Relaxed structures: P3121 GeO2(10-11) on P42/mnm MgF2(100)

2 cells of GeO2(10-11) on 5 of MgF2(100), with [11-2-3] along [012]; the film is strained by +1.5% and −2.0% in the plane and +0.3% along its normal. The learned potential PET-MAD placed the film on the substrate, for up to three pairs of terminations. DFT then relaxed up to 6 Å on each side of the interface, with the rest of the substrate held and the rest of the film rigid, and the same atoms of each slab alone.

The interface (80 F, 36 Ge, 40 Mg and 72 O atoms), relaxed in r2SCAN+rVV10:
228
Lattice="-6.0533 4.5863 0 -3.0267 -9.1727 0 0 0 51.84" pbc="T T F"
F -3.028 -7.535 6.544
F -6.054 -2.948 6.544
F -3.028 -2.948 6.544
F -6.054 1.638 6.544
F -3.028 1.638 6.544
Mg -4.541 -6.936 7.526
Mg -7.567 -2.35 7.526
Mg -4.541 -2.35 7.526
Mg -1.514 -2.35 7.526
Mg -4.541 2.237 7.526
F -6.054 -5.865 8.373
F -3.027 -5.865 8.373
F -6.054 -1.279 8.373
F -3.027 -1.279 8.373
F -6.054 3.308 8.373
F -7.567 -3.634 8.986
F -4.541 -3.633 8.986
F -1.514 -3.633 8.986
F -4.541 0.953 8.986
F -1.514 0.953 8.986
Mg -3.027 -9.17 9.864
Mg -6.054 -4.583 9.864
Mg -3.027 -4.583 9.864
Mg -6.054 0.003 9.864
Mg -3.027 0.003 9.864
F -7.567 -5.513 10.752
F -4.54 -5.513 10.752
F -7.567 -0.927 10.752
F -4.54 -0.927 10.752
F -1.514 -0.927 10.752
F -3.027 -7.798 11.273
F -6.053 -3.212 11.273
F -3.027 -3.212 11.273
F -6.053 1.375 11.273
F -3.027 1.375 11.273
Mg -4.54 -6.88 12.174
Mg -7.567 -2.293 12.174
Mg -4.54 -2.293 12.174
Mg -1.513 -2.293 12.174
Mg -4.54 2.293 12.174
F -6.053 -5.975 13.079
F -3.027 -5.975 13.079
F -6.053 -1.388 13.079
F -3.027 -1.388 13.079
F -6.053 3.198 13.079
F -7.567 -3.682 13.562
F -4.54 -3.681 13.562
F -1.513 -3.682 13.562
F -4.54 0.905 13.562
F -1.513 0.905 13.562
Mg -6.053 -4.586 14.467
Mg -3.027 -4.586 14.467
Mg -6.053 0 14.467
Mg -3.027 0 14.467
Mg 0 0 14.467
F -7.567 -5.491 15.372
F -4.54 -5.491 15.372
F -7.567 -0.905 15.372
F -4.54 -0.905 15.372
F -1.513 -0.905 15.372
F -3.027 -7.784 15.855
F -6.053 -3.198 15.855
F -3.027 -3.198 15.855
F -6.053 1.388 15.855
F -3.027 1.388 15.855
Mg -4.54 -6.88 16.76
Mg -7.567 -2.293 16.76
Mg -4.54 -2.293 16.76
Mg -1.513 -2.293 16.76
Mg -4.54 2.293 16.76
F -6.053 -5.975 17.665
F -3.027 -5.975 17.665
F -6.053 -1.388 17.665
F -3.027 -1.388 17.665
F -6.053 3.198 17.665
F -7.567 -3.682 18.148
F -4.54 -3.681 18.148
F -1.513 -3.682 18.148
F -4.54 0.905 18.148
F -1.513 0.905 18.148
Mg -6.053 -4.586 19.053
Mg -3.027 -4.586 19.053
Mg -6.053 0 19.053
Mg -3.027 0 19.053
Mg 0 0 19.053
F -7.601 -5.512 19.899
F -4.519 -5.518 19.936
F -7.551 -0.93 19.93
F -4.536 -0.903 19.998
F -1.514 -0.931 19.98
F -3.013 1.369 20.437
F -3.024 -7.814 20.46
F -6.015 -3.213 20.485
F -3.048 -3.212 20.521
F -6.087 1.345 20.529
Mg -7.55 -2.319 21.331
Mg -4.555 2.329 21.291
Mg -4.524 -6.892 21.4
Mg -4.546 -2.271 21.436
Mg -1.54 -2.278 21.416
F -6.099 -5.852 21.991
F -2.937 -5.932 22.179
F -6.086 -1.303 22.274
F -3.017 -1.387 22.379
F -6.085 3.161 22.382
F -4.366 1.057 22.739
F -7.555 -3.67 22.763
F -1.471 0.862 22.804
F -1.616 -3.719 22.852
F -4.625 -3.54 22.966
Mg -5.96 0.23 23.474
Mg -6.088 -4.771 23.556
Mg -3.169 -4.689 23.678
Mg -2.986 0.004 23.776
Mg -9.046 -4.535 23.873
F -4.625 -5.87 24.012
F -7.505 -5.45 24.6
F -4.658 -0.577 24.55
F -6.2 1.579 24.911
F -8.243 -2.996 25.143
O -1.538 -0.256 25.16
O -2.592 -4.54 25.506
O -5.115 -5.543 26.442
O -3.477 -1.622 26.528
Ge -5.844 1.431 26.64
O -5.945 -2.834 26.739
Ge -1.929 -0.845 26.738
Ge -3.442 -5.14 26.844
Ge -7.662 -3.074 26.822
O -4.154 1.769 26.799
O -6.129 -0.204 27.056
O -7.856 -4.729 27.284
Ge -4.981 -1.498 27.341
Ge -6.515 -5.88 27.372
O -0.906 -2.113 27.403
O -2.69 -6.587 27.603
O -1.979 0.291 28.087
O -3.564 -4.123 28.281
O -6.01 -5.965 29.037
O -4.584 -1.399 29.033
O -6.873 -2.773 29.767
Ge -1.697 -0.044 29.79
O -5.324 1.826 29.761
Ge -3.226 -4.591 29.93
O -3.046 -8.952 30.214
O -1.518 -4.391 30.275
Ge -5.29 -2.282 30.348
O -1.948 -1.695 30.305
Ge -3.739 2.32 30.325
O -3.498 -6.241 30.431
Ge -8.343 -2.883 30.716
Ge -6.791 1.691 30.703
O -2.796 0.916 30.757
O -4.329 -3.635 30.897
O -6.874 -5.742 31.669
O -5.361 -1.156 31.669
O -7.805 -2.877 32.384
O -6.291 1.71 32.384
O -2.508 -4.24 33.179
O -0.995 0.346 33.179
Ge -6.45 -6.067 33.337
Ge -4.936 -1.481 33.337
O -4.739 -5.842 33.628
O -3.226 -1.256 33.628
Ge -8.499 -3.723 33.736
Ge -6.986 0.863 33.736
O -5.185 -3.134 33.819
O -3.672 1.452 33.819
Ge -3.971 -4.359 34.122
Ge -2.457 0.228 34.122
O -7.514 -5.064 34.29
O -6.001 -0.477 34.29
O -2.537 -7.202 35.083
O -1.024 -2.616 35.083
O -3.468 -4.337 35.798
O -1.955 0.249 35.798
O -5.738 -5.7 36.593
O -4.225 -1.114 36.593
Ge -8.166 -2.941 36.752
Ge -6.653 1.645 36.752
O -6.455 -2.716 37.042
O -4.942 1.871 37.042
Ge -4.162 -5.183 37.151
O -8.415 -4.595 37.233
Ge -2.649 -0.597 37.151
O -6.901 -0.008 37.233
Ge -7.201 -5.819 37.536
Ge -5.687 -1.233 37.536
O -3.178 -6.524 37.705
O -1.664 -1.938 37.705
O -4.254 -4.077 38.497
O -2.741 0.51 38.497
O -6.698 -5.797 39.212
O -5.185 -1.211 39.212
O -7.455 -2.575 40.008
O -5.941 2.012 40.008
Ge -3.78 -4.39 40.136
Ge -2.267 0.196 40.136
O -3.613 -8.664 40.355
O -2.1 -4.078 40.355
Ge -5.944 -1.956 40.574
Ge -4.43 2.63 40.574
O -4.064 -6.003 40.702
O -2.55 -1.417 40.702
Ge -2.838 -7.248 41.023
Ge -1.325 -2.662 41.023
O -4.879 -3.355 41.206
O -3.366 1.232 41.206
O -7.575 -5.341 41.794
O -6.061 -0.755 41.794
O -8.262 -2.587 42.623
O -6.749 1.999 42.623
O -2.953 -3.874 43.111
O -1.439 0.712 43.111
Ge -4.642 -3.756 43.168
Ge -3.129 0.831 43.168
O -5.418 -5.257 43.433
O -3.905 -0.671 43.433
Ge -7.163 -5.486 43.511
Ge -5.65 -0.9 43.511
O -5.661 -2.598 43.938
O -4.147 1.989 43.938
Ge -3.098 -7.732 44.109
Ge -1.584 -3.146 44.109
O -8.167 -4.574 44.534
O -6.654 0.012 44.534
O -3.495 -6.637 45.271
O -1.982 -2.051 45.271

The strained slab of P3121 GeO2(10-11) alone (36 Ge and 72 O atoms), relaxed in r2SCAN+rVV10:
108
Lattice="-6.0533 4.5863 0 -3.0267 -9.1727 0 0 0 33.6" pbc="T T F"
O -2.258 -4.427 7.104
O -0.745 0.16 7.104
O -4.967 -5.64 7.696
O -3.454 -1.054 7.696
Ge -3.321 -5.086 8.155
Ge -1.808 -0.5 8.155
O -5.827 -2.54 8.278
O -4.313 2.046 8.278
Ge -6.309 -5.779 8.731
Ge -4.795 -1.193 8.731
O -7.56 -4.551 8.898
O -6.046 0.035 8.898
Ge -7.345 -2.861 9.023
Ge -5.832 1.725 9.023
O -2.703 -6.527 9.179
O -1.19 -1.941 9.178
O -3.793 -4.162 9.665
O -2.279 0.425 9.665
O -5.874 -5.982 10.438
O -4.361 -1.396 10.438
O -6.889 -2.687 11.036
O -5.376 1.9 11.036
Ge -3.305 -4.593 11.251
Ge -1.791 -0.007 11.251
O -3.087 -8.91 11.553
O -1.573 -4.324 11.553
Ge -5.203 -2.25 11.663
Ge -3.69 2.337 11.663
O -3.507 -6.185 11.945
O -1.994 -1.598 11.945
Ge -8.388 -2.857 12.08
Ge -6.875 1.729 12.08
O -4.385 -3.648 12.285
O -2.871 0.939 12.285
O -6.875 -5.745 13.006
O -5.361 -1.159 13.006
O -7.805 -2.88 13.721
O -6.292 1.707 13.721
O -2.509 -4.243 14.517
O -0.995 0.343 14.517
Ge -6.45 -6.07 14.675
Ge -4.937 -1.484 14.675
O -4.739 -5.845 14.965
O -3.226 -1.258 14.965
Ge -8.499 -3.726 15.074
Ge -6.986 0.86 15.074
O -5.185 -3.138 15.157
O -3.672 1.449 15.157
Ge -3.971 -4.362 15.459
Ge -2.458 0.225 15.459
O -7.515 -5.067 15.628
O -6.002 -0.481 15.628
O -2.538 -7.205 16.42
O -1.025 -2.619 16.42
O -3.468 -4.34 17.136
O -1.955 0.246 17.136
O -5.738 -5.704 17.931
O -4.225 -1.117 17.931
Ge -8.167 -2.944 18.089
Ge -6.653 1.642 18.089
O -6.456 -2.719 18.38
O -4.943 1.867 18.38
Ge -4.163 -5.186 18.488
Ge -2.649 -0.6 18.488
O -8.415 -4.598 18.571
O -6.902 -0.012 18.571
Ge -7.201 -5.822 18.873
Ge -5.688 -1.236 18.873
O -3.178 -6.527 19.042
O -1.665 -1.941 19.042
O -4.255 -4.079 19.834
O -2.741 0.507 19.834
O -6.698 -5.8 20.55
O -5.185 -1.214 20.55
O -7.455 -2.577 21.345
O -5.942 2.009 21.345
Ge -3.781 -4.393 21.474
Ge -2.267 0.193 21.474
O -3.614 -8.667 21.693
O -2.101 -4.081 21.693
Ge -5.944 -1.959 21.911
Ge -4.431 2.627 21.911
O -4.064 -6.006 22.04
O -2.551 -1.42 22.04
Ge -2.839 -7.251 22.361
Ge -1.326 -2.664 22.361
O -4.88 -3.358 22.543
O -3.366 1.229 22.543
O -7.575 -5.344 23.131
O -6.062 -0.758 23.131
O -8.263 -2.59 23.961
O -6.75 1.996 23.961
O -2.953 -3.877 24.449
O -1.44 0.709 24.449
Ge -4.643 -3.759 24.505
Ge -3.129 0.828 24.505
Ge -7.164 -5.489 24.848
O -5.419 -5.26 24.771
Ge -5.65 -0.903 24.848
O -3.905 -0.674 24.771
O -5.661 -2.601 25.276
O -4.148 1.986 25.276
Ge -3.098 -7.735 25.446
Ge -1.585 -3.148 25.446
O -8.167 -4.577 25.872
O -6.654 0.009 25.872
O -3.496 -6.64 26.609
O -1.983 -2.054 26.609
